Relaxed structures: P-62m SrP(10-10) on F-43m CdS(110)

1 cell of SrP(10-10) on 2 of CdS(110), with [0001] along [001]; the film is strained by +2.9% and −2.7% in the plane and −0.1% along its normal. The learned potential PET-MAD placed the film on the substrate, for up to three pairs of terminations. DFT then relaxed up to 6 Å on each side of the interface, with the rest of the substrate held and the rest of the film rigid, and the same atoms of each slab alone.

The strained slab of P-62m SrP(10-10) alone (24 P and 24 Sr atoms), relaxed in r2SCAN+rVV10:
48
Lattice="0 5.862 0 -8.2902 0 0 0 0 40.32" pbc="T T F"
Sr -7.29 1.093 7.318
P -5.025 2.905 7.515
P -5.028 5.141 7.505
Sr -2.348 4.023 7.581
P -0.864 2.216 9.598
P -0.863 5.827 9.601
Sr -3.828 1.089 9.691
Sr -6.626 4.026 9.773
Sr -2.158 4.014 11.827
P -5.023 2.86 12.028
P -4.971 5.169 12.031
Sr -7.666 1.085 12.197
Sr -3.521 1.085 14.186
P -0.876 2.862 14.358
P -0.827 5.171 14.354
Sr -6.296 4.011 14.528
Sr -7.943 1.103 16.678
P -4.965 2.222 16.678
Sr -2.452 4.042 16.679
P -5.042 5.825 16.679
Sr -6.296 4.012 18.83
P -0.877 2.86 18.998
P -0.826 5.169 19.002
Sr -3.521 1.085 19.168
Sr -7.666 1.085 21.157
P -5.021 2.862 21.329
P -4.972 5.171 21.324
Sr -2.151 4.011 21.499
Sr -3.798 1.103 23.649
P -0.82 2.222 23.648
Sr -6.597 4.042 23.649
P -0.896 5.825 23.65
Sr -2.151 4.012 25.801
P -5.023 2.86 25.969
P -4.971 5.169 25.973
Sr -7.666 1.085 26.139
Sr -3.521 1.085 28.128
P -0.876 2.862 28.3
P -0.827 5.171 28.295
Sr -6.296 4.011 28.47
Sr -2.485 4.024 30.548
Sr -7.956 1.09 30.621
P -5.01 2.22 30.721
P -5.01 5.818 30.723
P -0.872 2.914 32.806
Sr -6.469 4.02 32.776
P -0.871 5.137 32.801
Sr -3.142 1.092 33.013
